Relaxed point defects in AuTaNb2O8 (C2/c)

Each is one defect in a periodic cell, named by the atoms that it adds and removes. Nearby atoms may have rearranged, and its site needn't be the most stable one. Unless it was free, the lattice is the bulk crystal's, which may come from another functional.

O in place of one Nb atom (Au8Nb15O65Ta8, charge -1), loosely relaxed in r2SCAN:
96
Lattice="-0.2001 5.8562 10.0765 -0.2001 -5.8562 10.0765 11.3404 2.9281 -4.5461" pbc="T T T"
O 7.468 2.103 -2.655
O 10.174 3.587 -1.668
Ta 11.243 1.907 -0.777
O 7.947 0.627 0.025
O 10.141 2.291 0.844
O 9.995 5.09 0.81
Nb 8.665 1.062 1.716
Ta 11.201 3.975 1.728
O 0.993 -0.639 2.136
O 7.399 2.133 2.44
O 7.915 -0.607 2.531
O 7.919 5.288 2.537
Au 5.552 1.363 2.765
O 3.654 0.726 3.052
O 3.51 3.614 3.204
O 9.965 0.79 3.348
O 10.075 3.604 3.332
O 9.977 6.634 3.351
Nb 2.478 1.918 3.73
Nb 8.595 -1.061 4.218
Nb 8.608 4.78 4.211
Ta 11.144 7.773 4.252
O 0.971 0.672 4.649
O 1.08 -2.158 4.658
O 7.357 -2.17 4.927
O 7.321 3.728 4.916
O 7.861 6.472 5.027
O 7.855 0.592 5.051
Au 5.503 -1.45 5.251
Au 5.483 4.453 5.303
O 3.138 2.374 5.452
O 3.659 -0.744 5.617
O 9.911 -0.741 5.898
O 10.042 2.267 5.889
O 9.878 5.089 5.905
O 10.045 8.159 5.886
Nb 2.411 4.013 6.316
Nb 2.415 -1.837 6.354
Nb 8.56 1.069 6.729
Nb 8.566 6.902 6.7
Ta 11.1 -1.861 6.814
O 1.056 -3.669 7.128
O 0.909 -0.612 7.169
O 1.024 2.191 7.183
O 7.293 2.152 7.422
O 7.787 -0.608 7.572
O 7.753 5.291 7.573
Au 5.401 -4.356 7.819
Au 5.437 1.484 7.796
O 3.11 -2.263 8.013
O 3.08 3.533 8.01
O 3.6 0.77 8.212
O 9.841 0.756 8.403
O 9.918 3.632 8.428
O 9.862 6.631 8.395
Ta -0.144 -1.053 8.84
Nb 2.338 1.888 8.863
Nb 2.321 -3.885 9.001
Nb 8.43 -1.068 9.256
Ta 11.06 1.914 9.258
Nb 8.447 4.809 9.252
O 0.947 -2.318 9.517
O 0.886 -5.189 9.74
O 0.836 0.67 9.691
O 0.972 3.704 9.71
O 7.195 -2.24 9.891
O 7.218 3.686 9.96
Au 5.326 -2.916 10.135
O 7.669 0.546 10.096
Au 5.378 4.416 10.306
O 3.46 -3.538 10.409
O 3.026 2.344 10.549
O 3.527 5.12 10.635
O 9.92 2.288 10.932
O 9.802 5.114 10.914
Ta -0.212 1.02 11.378
Nb 2.303 4.016 11.384
O 4.723 -1.47 11.636
Nb 8.446 1.075 11.743
Ta 11.005 3.988 11.816
O 3.445 -1.583 11.978
O 0.916 2.237 12.235
O 0.959 -3.714 12.268
O 0.702 -0.5 12.286
O 7.266 2.22 12.487
Au 5.411 1.548 12.869
O 2.996 3.559 13.056
O 3.56 0.867 13.202
O 9.919 3.606 13.476
Nb 2.254 1.886 13.908
O 0.894 -2.141 14.738
O 0.757 0.669 14.755
O 2.964 2.366 15.566
O 3.442 -0.683 15.758
O 0.703 -0.638 17.257
O 3.32 0.91 18.152

O in place of one Nb atom (Au8Nb15O65Ta8, charge -3), loosely relaxed in r2SCAN:
96
Lattice="-0.2001 5.8562 10.0765 -0.2001 -5.8562 10.0765 11.3404 2.9281 -4.5461" pbc="T T T"
O 10.195 3.58 -1.68
O 7.642 3.46 -0.167
O 7.931 0.6 0.044
O 3.645 1.989 0.475
O 10.027 5.09 0.833
O 10.172 2.258 0.874
Nb 8.661 1.09 1.708
O 1.009 -0.654 2.133
O 7.448 2.207 2.443
O 7.898 -0.58 2.533
O 7.93 5.264 2.544
Au 5.572 1.524 2.734
O 3.72 0.804 3.082
O 10.093 3.586 3.335
O 9.952 0.78 3.357
O 9.989 6.633 3.357
Nb 2.57 2.116 3.617
Ta -0.057 -1.014 3.789
Nb 8.602 -1.053 4.205
Nb 8.635 4.744 4.212
O 1.113 -2.171 4.653
O 0.942 0.645 4.657
O 7.382 -2.183 4.914
O 7.373 3.663 4.928
O 7.88 6.428 5.025
O 7.841 0.583 5.057
Au 5.525 -1.493 5.273
Au 5.529 4.383 5.273
O 3.102 2.372 5.457
O 3.677 5.082 5.625
O 3.684 -0.809 5.661
O 9.904 -0.754 5.892
O 10.046 2.232 5.9
O 9.895 5.051 5.895
O 10.04 8.134 5.884
Ta -0.097 1.026 6.264
Nb 2.427 3.986 6.33
Nb 2.435 -1.875 6.436
Nb 8.551 1.045 6.736
Nb 8.542 6.895 6.714
O 1.029 -3.6 7.063
O 0.935 -0.631 7.202
O 1.034 2.172 7.217
O 7.224 -3.777 7.367
O 7.287 2.132 7.44
O 7.796 -0.623 7.574
O 7.781 5.263 7.585
Au 5.444 1.43 7.828
O 3.096 3.497 8.032
O 3.168 -2.28 8.08
O 3.602 0.722 8.227
O 9.841 0.759 8.404
O 9.924 3.641 8.444
O 9.857 6.665 8.409
Ta -0.176 4.837 8.814
Ta -0.13 -1.093 8.86
Nb 2.351 1.856 8.876
Nb 2.474 -3.931 9.104
Nb 8.505 -1.092 9.252
Ta 11.038 1.918 9.289
Nb 8.454 4.804 9.275
O 0.946 -2.369 9.518
O 0.883 -5.237 9.743
O 0.849 0.629 9.712
O 0.973 3.67 9.715
O 7.254 3.628 9.953
O 7.713 0.532 10.106
Au 5.411 4.349 10.274
Au 5.599 -1.833 10.528
O 3.023 2.305 10.564
O 3.564 5.019 10.636
O 9.897 2.285 10.935
O 9.802 5.102 10.917
O 3.995 -0.864 11.18
Ta -0.224 -4.809 11.326
Ta -0.205 1.003 11.39
Nb 2.299 3.988 11.402
O 2.922 -1.521 11.529
Nb 8.459 1.058 11.757
O 0.922 2.226 12.241
O 0.912 -3.718 12.268
O 0.666 -0.511 12.305
O 7.264 2.203 12.489
Au 5.414 1.539 12.884
O 3.115 -2.133 13.092
O 3.008 3.547 13.067
O 3.566 0.881 13.257
O 9.92 3.612 13.485
Nb 2.249 1.889 13.948
O 0.86 -2.129 14.782
O 0.757 0.662 14.764
O 2.979 2.345 15.597
Ta -0.321 1.072 16.389
O 0.693 -0.637 17.255
Au 5.141 1.416 17.777
O 3.262 0.79 18.091

O in place of one Nb atom (Au8Nb15O65Ta8, charge -5), loosely relaxed in r2SCAN:
96
Lattice="-0.2001 5.8562 10.0765 -0.2001 -5.8562 10.0765 11.3404 2.9281 -4.5461" pbc="T T T"
O 7.47 2.082 -2.669
O 10.152 3.558 -1.608
O 7.507 3.468 -0.131
O 7.916 0.578 0.078
O 10.106 2.194 0.926
O 10.012 5.043 0.9
Nb 8.609 1.053 1.754
O 0.956 -0.685 2.191
O 7.434 2.219 2.476
O 7.893 -0.642 2.578
O 7.906 5.258 2.582
Au 5.588 1.447 2.754
O 3.732 0.794 3.109
O 9.907 0.721 3.398
O 10.021 3.52 3.375
O 10.001 6.585 3.415
Nb 2.711 2.292 3.55
Ta -0.061 -1.053 3.849
Nb 8.629 -1.095 4.245
Nb 8.614 4.722 4.254
Ta 11.149 1.799 4.352
O 1.065 -2.256 4.697
O 0.878 0.521 4.756
O 7.434 -2.263 4.939
O 7.349 3.652 4.975
O 7.835 0.522 5.108
O 7.864 6.413 5.06
Au 5.544 -1.651 5.205
Au 5.506 4.331 5.427
O 3.691 -1.027 5.545
O 3.094 2.303 5.483
O 9.91 -0.791 5.943
O 3.669 5.024 5.851
O 10.006 8.139 5.918
O 9.996 2.188 5.951
O 9.855 5.032 5.95
Ta -0.098 0.972 6.339
Nb 2.403 -1.941 6.436
Nb 2.48 3.799 6.499
Nb 8.569 6.879 6.739
Nb 8.536 0.999 6.793
O 1.046 -3.652 7.1
O 0.89 -0.704 7.255
O 1.066 2.025 7.347
Au 5.407 1.363 7.459
O 7.28 2.124 7.454
O 7.806 -0.669 7.628
O 3.546 0.62 7.606
O 7.754 5.249 7.61
Au 5.393 -4.383 7.797
O 3.143 -2.302 8.081
O 3.194 3.257 8.118
O 9.85 0.729 8.433
O 9.898 3.58 8.463
O 9.82 6.614 8.464
Nb 2.543 1.375 8.948
Ta -0.166 4.836 8.852
Nb 2.454 -3.88 9.226
Nb 8.465 -1.129 9.329
Nb 8.457 4.786 9.282
O 0.906 -2.388 9.547
O 0.7 0.6 9.697
O 0.887 -5.218 9.815
O 0.916 3.742 9.837
Au 5.583 -1.254 9.938
O 7.177 3.711 9.987
O 2.91 -0.165 10.149
O 7.786 0.576 10.139
O 4.285 0.259 10.159
Au 5.346 4.471 10.356
O 3.019 2.424 10.561
O 3.37 -3.567 10.675
O 3.502 5.208 10.691
O 9.954 2.23 10.979
O 9.797 5.029 10.954
Ta -0.22 -4.838 11.423
Ta -0.222 0.962 11.415
Nb 2.341 3.974 11.358
Nb 8.499 1.03 11.819
O 0.909 -3.722 12.321
O 0.692 -0.553 12.316
O 0.886 2.172 12.278
O 7.302 2.206 12.505
Au 5.436 1.542 12.874
O 2.962 3.523 13.095
O 3.377 -2.122 13.171
O 3.596 0.836 13.229
O 9.94 3.587 13.507
Ta -0.252 -1.069 13.86
Nb 2.277 1.854 13.921
O 0.906 -2.193 14.776
O 0.759 0.621 14.765
O 2.947 2.251 15.61
Ta -0.29 1.016 16.392
O 0.724 -0.693 17.313
O 3.337 0.877 18.269

O in place of one Nb atom (Au8Nb15O65Ta8, charge -2, atomic moments summing to 0.9 μB), loosely relaxed in r2SCAN:
96
Lattice="-0.2001 5.8562 10.0765 -0.2001 -5.8562 10.0765 11.3404 2.9281 -4.5461" pbc="T T T"
O 10.171 3.577 -1.682
Ta 11.257 1.921 -0.776
O 7.483 3.56 -0.207
O 7.948 0.628 0.037
O 9.994 5.087 0.821
O 10.158 2.278 0.857
Nb 8.678 1.075 1.72
O 0.998 -0.646 2.129
O 7.904 -0.587 2.532
O 7.47 2.194 2.469
O 7.92 5.275 2.544
Au 5.59 1.492 2.78
O 3.714 0.813 3.069
O 10.088 3.592 3.336
O 9.983 6.635 3.345
O 9.969 0.779 3.355
Nb 2.522 2.034 3.685
Nb 8.596 -1.05 4.214
Nb 8.62 4.754 4.209
Ta 11.144 7.771 4.254
O 1.09 -2.161 4.649
O 0.952 0.669 4.648
O 7.369 -2.174 4.916
O 7.357 3.682 4.935
O 7.848 0.598 5.049
O 7.877 6.445 5.017
Au 5.512 -1.481 5.259
Au 5.515 4.407 5.298
O 3.098 2.36 5.488
O 3.671 -0.786 5.637
O 3.665 5.106 5.651
O 9.903 -0.736 5.894
O 10.045 2.253 5.896
O 9.89 5.067 5.897
O 10.041 8.152 5.879
Ta -0.12 1.044 6.263
Nb 2.409 4 6.331
Nb 2.405 -1.849 6.381
Nb 8.55 1.064 6.732
Nb 8.548 6.895 6.703
Ta 11.095 -1.872 6.792
O 1.039 -3.627 7.1
O 0.917 -0.612 7.182
O 1.014 2.193 7.209
O 7.228 -3.768 7.352
O 7.29 2.155 7.433
O 7.785 -0.605 7.564
O 7.769 5.275 7.582
Au 5.435 1.483 7.803
O 3.119 -2.268 8.034
O 3.076 3.53 8.034
O 3.599 0.765 8.215
O 9.834 0.762 8.407
O 9.92 3.638 8.437
O 9.856 6.651 8.399
Ta -0.137 -1.066 8.852
Nb 2.336 1.882 8.871
Nb 2.389 -3.897 9.032
Nb 8.452 -1.076 9.25
Ta 11.046 1.919 9.273
Nb 8.448 4.813 9.268
O 0.952 -2.332 9.519
O 0.89 -5.194 9.737
O 0.845 0.654 9.704
O 0.967 3.697 9.713
O 7.223 3.673 9.961
O 7.661 0.531 10.105
Au 5.42 -3.006 10.156
Au 5.381 4.408 10.289
O 3.511 -3.624 10.439
O 3.023 2.333 10.558
O 3.53 5.106 10.633
O 9.896 2.292 10.93
O 9.8 5.111 10.917
Ta -0.211 1.012 11.386
Nb 2.301 4.01 11.387
O 4.676 -1.308 11.673
Nb 8.443 1.063 11.742
Ta 11.011 3.996 11.832
O 3.398 -1.417 11.853
O 0.913 2.239 12.235
O 0.922 -3.735 12.274
O 0.695 -0.506 12.299
O 7.269 2.215 12.49
Au 5.417 1.559 12.887
O 2.997 3.568 13.057
O 3.082 -2.153 13.208
O 3.563 0.897 13.23
O 9.916 3.613 13.482
Nb 2.241 1.9 13.924
O 0.852 -2.135 14.782
O 0.752 0.67 14.761
O 2.961 2.358 15.579
O 0.689 -0.627 17.254
Au 5.134 1.447 17.732
O 3.235 0.849 18.081

O in place of one Nb atom (Au8Nb15O65Ta8, charge -4, atomic moments summing to 0.9 μB), loosely relaxed in r2SCAN:
96
Lattice="-0.2001 5.8562 10.0765 -0.2001 -5.8562 10.0765 11.3404 2.9281 -4.5461" pbc="T T T"
O 7.489 2.11 -2.671
O 10.171 3.546 -1.628
O 7.628 3.378 -0.095
O 7.908 0.561 0.08
O 10.133 2.171 0.927
O 10.013 5.036 0.874
Nb 8.617 1.045 1.751
O 0.974 -0.702 2.176
O 7.506 2.262 2.493
O 7.884 -0.635 2.579
O 7.901 5.25 2.574
Au 5.653 1.52 2.745
O 3.805 0.864 3.095
O 9.919 0.716 3.391
O 10.035 3.527 3.373
O 9.989 6.592 3.394
Nb 2.71 2.305 3.515
Ta -0.062 -1.07 3.841
Nb 8.61 -1.108 4.243
Nb 8.6 4.71 4.243
Ta 11.15 1.805 4.341
O 1.081 -2.266 4.676
O 0.873 0.512 4.736
O 7.398 -2.257 4.936
O 7.331 3.658 4.983
O 7.83 0.52 5.109
O 7.863 6.407 5.054
Au 5.524 -1.597 5.244
Au 5.498 4.384 5.397
O 3.092 2.343 5.473
O 3.675 -0.951 5.613
O 3.655 5.09 5.778
O 9.898 -0.812 5.936
O 10.005 2.189 5.941
O 9.853 5.021 5.932
O 10.032 8.103 5.909
Ta -0.113 0.96 6.312
Nb 2.4 -1.94 6.44
Nb 2.454 3.868 6.397
Nb 8.558 6.874 6.735
Nb 8.543 0.989 6.785
Ta 11.105 3.901 6.868
O 1.037 -3.654 7.093
O 0.904 -0.687 7.25
O 1.024 2.08 7.293
O 7.333 2.143 7.479
O 7.779 -0.669 7.635
Au 5.44 1.498 7.619
O 7.752 5.249 7.608
Au 5.416 -4.367 7.811
O 3.576 0.821 7.808
O 3.139 -2.29 8.085
O 3.063 3.408 8.113
O 9.85 0.708 8.425
O 9.903 3.584 8.465
O 9.825 6.609 8.45
Ta -0.165 4.806 8.84
Nb 2.392 1.646 8.913
Nb 2.44 -3.884 9.216
Nb 8.482 -1.152 9.31
Ta 11.061 1.873 9.294
Nb 8.442 4.779 9.285
O 0.9 -2.388 9.542
O 0.726 0.616 9.704
O 0.89 -5.254 9.797
O 0.943 3.651 9.778
O 7.18 3.679 9.98
O 3.026 -0.218 10.074
O 7.748 0.524 10.134
Au 5.629 -1.584 10.266
Au 5.347 4.426 10.338
O 4.318 -0.085 10.363
O 3.054 2.363 10.553
O 3.338 -3.566 10.682
O 3.501 5.144 10.691
O 9.788 5.029 10.946
O 9.925 2.229 10.958
Ta -0.218 -4.85 11.396
Nb 2.311 3.969 11.384
Nb 8.48 1.025 11.796
O 0.916 -3.731 12.289
O 0.683 -0.548 12.303
O 0.904 2.178 12.257
O 7.281 2.187 12.498
Au 5.419 1.527 12.878
O 3.337 -2.088 13.118
O 2.979 3.51 13.077
O 3.575 0.833 13.219
O 9.929 3.574 13.511
Nb 2.262 1.839 13.938
O 0.897 -2.17 14.751
O 0.753 0.623 14.767
O 2.963 2.27 15.602
Ta -0.309 1.016 16.4
O 0.692 -0.686 17.287
O 3.362 0.892 18.286

O in place of one Au atom (Au7Nb16O65Ta8, charge +1), loosely relaxed in r2SCAN:
96
Lattice="-0.2001 5.8562 10.0765 -0.2001 -5.8562 10.0765 11.3404 2.9281 -4.5461" pbc="T T T"
Au 5.794 1.634 -2.084
O 10.206 3.587 -1.669
O 7.983 0.604 0.015
O 9.992 5.075 0.826
O 10.16 2.286 0.855
Nb 8.674 1.059 1.704
O 1.028 -0.637 2.152
O 7.433 2.167 2.405
O 7.928 -0.599 2.535
O 7.909 5.244 2.549
Au 5.588 1.458 2.779
O 3.733 0.773 3.123
O 9.996 0.754 3.367
O 10.102 3.569 3.368
O 9.977 6.609 3.361
Ta -0.073 -1.02 3.774
Nb 2.52 1.924 3.801
Nb 8.612 -1.08 4.213
Nb 8.619 4.773 4.214
O 1.095 -2.152 4.696
O 0.98 0.676 4.671
O 7.363 -2.178 4.912
O 7.86 0.591 5.046
O 7.342 3.736 4.958
O 7.878 6.457 5.049
Au 5.515 -1.461 5.235
Au 5.51 4.436 5.383
O 3.165 2.356 5.528
O 3.681 -0.74 5.612
O 3.674 5.141 5.749
O 9.935 -0.75 5.888
O 10.043 2.281 5.89
O 9.915 5.111 5.911
O 10.074 8.147 5.888
Nb 2.441 -1.828 6.341
Ta -0.116 1.051 6.277
Nb 2.433 3.98 6.376
Nb 8.563 1.08 6.704
Nb 8.613 6.902 6.704
Ta 11.108 3.967 6.815
O 1.052 -3.689 7.227
O 0.925 -0.628 7.191
O 1.036 2.17 7.228
O 7.4 -3.641 7.431
O 7.331 2.19 7.411
O 7.803 -0.613 7.551
O 7.78 5.317 7.586
Au 5.469 1.52 7.717
O 3.11 -2.293 8.029
O 3.633 0.817 8.107
O 3.083 3.528 8.072
O 9.965 3.567 8.422
O 9.911 6.611 8.394
O 9.817 0.704 8.457
Ta -0.174 -1.023 8.808
Ta -0.171 4.816 8.807
Nb 2.397 -3.924 8.926
Nb 2.385 1.84 8.907
Nb 8.473 -1.05 9.205
Ta 11.026 1.874 9.327
Nb 8.485 4.789 9.261
O 0.909 -5.188 9.715
O 5.955 -2.946 9.662
O 7.191 -2.374 9.739
O 1.008 -2.154 9.72
O 0.83 0.669 9.716
O 0.991 3.702 9.749
O 7.243 3.69 9.969
O 7.66 0.47 10.109
Au 5.407 4.417 10.353
O 3.149 -3.393 10.535
O 3.077 2.369 10.568
O 3.32 -0.465 10.728
O 3.57 5.16 10.699
O 9.909 2.264 10.94
O 9.828 5.086 10.922
Ta -0.209 -4.807 11.337
Nb 2.351 -1.742 11.374
Nb 2.353 4.02 11.394
Nb 8.434 1.032 11.768
O 0.75 -0.652 12.249
O 0.948 -3.689 12.262
O 0.94 2.154 12.268
O 7.229 2.151 12.494
Au 5.382 1.493 12.914
O 3.025 -2.28 13.089
O 3.003 3.532 13.086
O 3.545 0.789 13.285
O 9.916 3.572 13.467
Nb 2.271 1.877 13.935
O 0.872 -2.155 14.788
O 0.754 0.637 14.759
O 2.954 2.348 15.623
Ta -0.316 1.046 16.386
O 0.718 -0.644 17.267
O 3.568 0.904 18.337

O in place of one Au atom (Au7Nb16O65Ta8, charge -1), loosely relaxed in r2SCAN:
96
Lattice="-0.2001 5.8562 10.0765 -0.2001 -5.8562 10.0765 11.3404 2.9281 -4.5461" pbc="T T T"
O 10.267 3.596 -1.679
O 7.703 3.433 -0.151
O 7.954 0.574 0
O 10.035 5.088 0.842
O 10.191 2.274 0.857
Nb 8.645 1.097 1.666
O 1.051 -0.629 2.139
O 7.94 -0.586 2.504
O 7.395 2.128 2.45
O 7.926 5.243 2.548
Au 5.559 1.4 2.824
O 3.701 0.693 3.138
O 9.991 0.775 3.332
O 10.109 3.573 3.369
O 9.985 6.627 3.353
Ta -0.07 -1.016 3.76
Nb 2.523 1.868 3.841
Nb 8.599 -1.046 4.199
Nb 8.601 4.771 4.222
Ta 11.154 1.892 4.277
Ta 11.153 7.757 4.258
O 1.109 -2.148 4.673
O 0.986 0.666 4.669
O 7.372 -2.171 4.893
O 7.365 3.671 4.944
O 7.885 0.6 5.038
O 7.883 6.445 5.035
Au 5.521 -1.459 5.237
Au 5.521 4.397 5.291
O 3.167 2.327 5.544
O 3.678 -0.747 5.623
O 3.669 5.099 5.636
O 9.96 -0.758 5.86
O 10.057 2.268 5.895
O 9.937 5.091 5.885
O 10.066 8.157 5.888
Nb 2.437 -1.842 6.34
Ta -0.122 1.035 6.293
Nb 2.431 4.002 6.351
Nb 8.565 6.913 6.719
Nb 8.521 1.019 6.769
O 1.049 -3.679 7.198
O 0.933 -0.635 7.193
O 1.035 2.182 7.21
O 7.273 -3.743 7.386
O 7.287 2.138 7.461
O 7.825 -0.635 7.554
O 7.832 5.249 7.566
Au 5.43 7.258 7.74
Au 5.435 1.442 7.839
O 3.129 -2.325 8.012
O 3.105 3.531 8.04
O 3.582 6.563 8.122
O 3.574 0.732 8.165
O 9.893 0.782 8.385
O 10 3.585 8.421
O 9.894 6.641 8.388
Nb 2.421 -3.981 8.86
Nb 2.369 1.87 8.867
Nb 8.47 -1.137 9.293
Ta 11.056 1.897 9.314
Nb 8.485 4.776 9.258
O 0.906 -5.194 9.704
O 1.018 -2.16 9.7
O 0.867 0.654 9.708
O 0.992 3.707 9.724
O 7.279 3.626 9.956
O 7.689 0.514 10.11
Au 5.434 4.354 10.304
O 3.158 -3.482 10.506
O 3.045 2.328 10.557
O 4.826 -0.164 10.721
O 3.596 5.093 10.663
O 3.624 -0.745 10.881
O 9.934 2.28 10.93
O 9.838 5.101 10.903
Ta -0.202 -4.801 11.323
Ta -0.226 1.024 11.346
Nb 2.323 -1.903 11.411
Nb 2.347 4.005 11.38
Nb 8.415 1.046 11.75
Ta 11.011 3.976 11.827
O 1.006 -3.645 12.198
O 0.813 -0.624 12.246
O 0.932 2.181 12.244
O 7.198 2.159 12.466
Au 5.337 1.417 12.785
O 3.049 -2.351 13.11
O 3.023 3.525 13.059
O 3.471 0.732 13.208
O 9.917 3.588 13.456
Nb 2.277 1.871 13.906
O 0.896 -2.165 14.769
O 0.768 0.653 14.756
O 2.961 2.342 15.593
O 0.719 -0.639 17.256

Ta in place of one O atom (Au8Nb16O63Ta9, charge +1, atomic moments summing to 1.8 μB), loosely relaxed in r2SCAN:
96
Lattice="-0.2001 5.8562 10.0765 -0.2001 -5.8562 10.0765 11.3404 2.9281 -4.5461" pbc="T T T"
O 7.476 2.122 -2.65
O 10.191 3.536 -1.668
Ta 11.259 1.859 -0.776
O 7.97 0.575 0.024
O 10.017 5.053 0.819
O 10.179 2.234 0.853
Nb 8.64 1.044 1.72
Ta 11.161 3.903 1.732
O 1.039 -0.624 2.164
O 7.45 2.225 2.394
O 7.903 -0.593 2.542
O 7.924 5.303 2.543
Au 5.578 1.561 2.716
O 3.724 0.865 3.072
O 10.041 6.609 3.335
O 9.99 0.76 3.373
O 10.077 3.555 3.353
Nb 2.422 1.865 3.823
Nb 8.599 -1.071 4.224
Nb 8.576 4.767 4.22
Ta 11.157 1.89 4.329
O 1.127 -2.238 4.636
O 0.98 0.605 4.673
O 7.363 -2.177 4.939
O 7.331 3.672 4.935
O 7.862 6.454 5.024
O 7.85 0.577 5.065
Au 5.49 4.45 5.186
Au 5.509 -1.494 5.305
O 3.165 2.388 5.458
O 3.662 -0.786 5.69
O 9.93 -0.751 5.872
O 10.022 2.276 5.908
O 9.908 5.097 5.865
O 10.085 8.109 5.887
Nb 2.491 4.129 6.216
Nb 2.399 -1.879 6.383
Nb 8.539 6.905 6.717
Ta 11.09 -1.883 6.797
Nb 8.499 1.059 6.765
O 1.072 -3.683 7.188
O 0.93 -0.662 7.201
O 1.011 2.148 7.157
O 7.216 2.082 7.529
O 7.794 -0.614 7.575
O 7.821 5.247 7.569
Au 5.43 7.257 7.774
O 3.187 3.496 7.865
O 3.138 -2.352 8.027
O 3.581 6.529 8.122
O 9.872 0.781 8.38
Au 5.48 1.445 8.384
O 10.013 3.586 8.413
O 9.886 6.61 8.38
Nb 2.228 2.04 8.744
Ta -0.171 4.843 8.796
Nb 2.399 -4.033 8.862
O 3.654 0.634 8.917
Nb 8.45 -1.115 9.268
Nb 8.498 4.78 9.257
O 0.895 -5.216 9.735
O 0.785 0.662 9.678
O 1.071 3.657 9.652
O 1.071 -2.115 9.751
O 7.223 -2.2 9.962
O 7.313 3.606 9.956
O 7.737 0.559 10.118
Au 5.446 4.285 10.262
O 3.136 -3.519 10.504
O 2.98 2.258 10.63
O 3.604 5.01 10.62
Au 5.201 -1.698 10.709
Ta 4.056 0.613 10.902
O 9.992 2.259 10.918
O 9.839 5.078 10.911
Nb 2.498 -1.801 11.332
Ta -0.221 1.063 11.33
Nb 2.306 4.057 11.429
Nb 8.519 1.071 11.754
O 0.848 -0.589 12.207
O 0.927 2.246 12.231
O 0.911 -3.692 12.259
O 7.456 2.311 12.554
O 3.632 0.875 12.819
Au 5.552 1.743 12.827
O 2.944 -2.264 13.039
O 3.095 3.524 13.026
O 9.945 3.573 13.467
Ta -0.251 -1.021 13.787
Nb 2.266 1.933 13.922
O 0.912 -2.164 14.733
O 0.782 0.624 14.757
O 3.46 -0.589 15.507
O 2.993 2.302 15.569
Ta -0.309 1.023 16.352
O 0.753 -0.636 17.26

Ta in place of one O atom (Au8Nb16O63Ta9, charge +3), loosely relaxed in r2SCAN:
96
Lattice="-0.2001 5.8562 10.0765 -0.2001 -5.8562 10.0765 11.3404 2.9281 -4.5461" pbc="T T T"
O 7.483 2.147 -2.637
O 10.189 3.533 -1.674
Ta 11.243 1.853 -0.758
O 7.97 0.578 0.031
O 10.017 5.067 0.812
O 10.177 2.242 0.865
Nb 8.621 1.045 1.736
Ta 11.144 3.905 1.723
O 1.044 -0.619 2.185
O 7.439 2.234 2.402
O 7.911 -0.603 2.542
O 7.925 5.319 2.534
Au 5.571 1.562 2.717
O 3.714 0.868 3.07
O 10.055 6.612 3.325
O 10 0.758 3.373
O 10.085 3.567 3.354
Nb 2.414 1.867 3.804
Nb 8.59 -1.079 4.232
Nb 8.56 4.783 4.222
Ta 11.161 7.773 4.247
Ta 11.147 1.901 4.312
O 1.131 -2.254 4.622
O 0.977 0.614 4.673
O 7.366 -2.199 4.936
O 7.305 3.699 4.933
O 7.858 6.467 5.022
O 7.848 0.574 5.054
Au 5.46 4.463 5.192
Au 5.507 -1.523 5.286
O 3.16 2.396 5.47
O 3.661 -0.816 5.671
O 9.932 -0.752 5.865
O 10.033 2.299 5.905
O 9.909 5.104 5.859
O 10.102 8.099 5.884
Nb 2.467 4.087 6.205
Nb 2.38 -1.868 6.378
Nb 8.525 6.914 6.725
Ta 11.087 -1.881 6.792
Nb 8.491 1.065 6.751
Ta 11.095 3.995 6.786
O 1.098 -3.704 7.173
O 0.937 -0.653 7.2
O 1.044 2.119 7.175
O 7.212 2.09 7.516
O 7.788 -0.603 7.567
O 7.82 5.253 7.569
Au 5.444 7.266 7.799
O 3.157 3.45 7.946
O 3.145 -2.367 8
O 3.605 6.508 8.158
O 9.876 0.778 8.365
Au 5.472 1.474 8.36
O 10.023 3.588 8.417
O 9.891 6.609 8.376
Nb 2.203 2.048 8.774
Nb 2.415 -4.042 8.855
O 3.634 0.658 8.908
Nb 8.442 -1.12 9.252
Nb 8.488 4.792 9.262
O 0.908 -5.226 9.736
O 1.08 -2.072 9.748
O 0.809 0.728 9.663
O 1.084 3.625 9.665
O 7.199 -2.176 9.968
O 7.321 3.6 9.953
O 7.738 0.57 10.104
Au 5.451 4.239 10.294
O 3.133 -3.494 10.502
O 2.981 2.252 10.643
Au 5.202 -1.67 10.711
O 3.608 4.922 10.69
Ta 4.121 0.646 10.874
O 10.025 2.27 10.908
O 9.857 5.084 10.911
Nb 2.498 -1.786 11.318
Nb 2.252 4.044 11.472
Nb 8.519 1.07 11.737
O 0.859 -0.576 12.199
O 0.944 2.232 12.235
O 0.914 -3.693 12.257
O 7.449 2.309 12.541
O 3.658 0.863 12.82
Au 5.563 1.752 12.88
O 2.935 -2.256 13.026
O 3.05 3.488 13.077
O 9.968 3.559 13.457
Ta -0.267 -1.02 13.761
Nb 2.282 1.854 13.907
O 0.919 -2.136 14.741
O 0.821 0.67 14.72
O 3.409 -0.604 15.512
O 3 2.291 15.509
Ta -0.317 1.026 16.351
O 0.792 -0.67 17.257
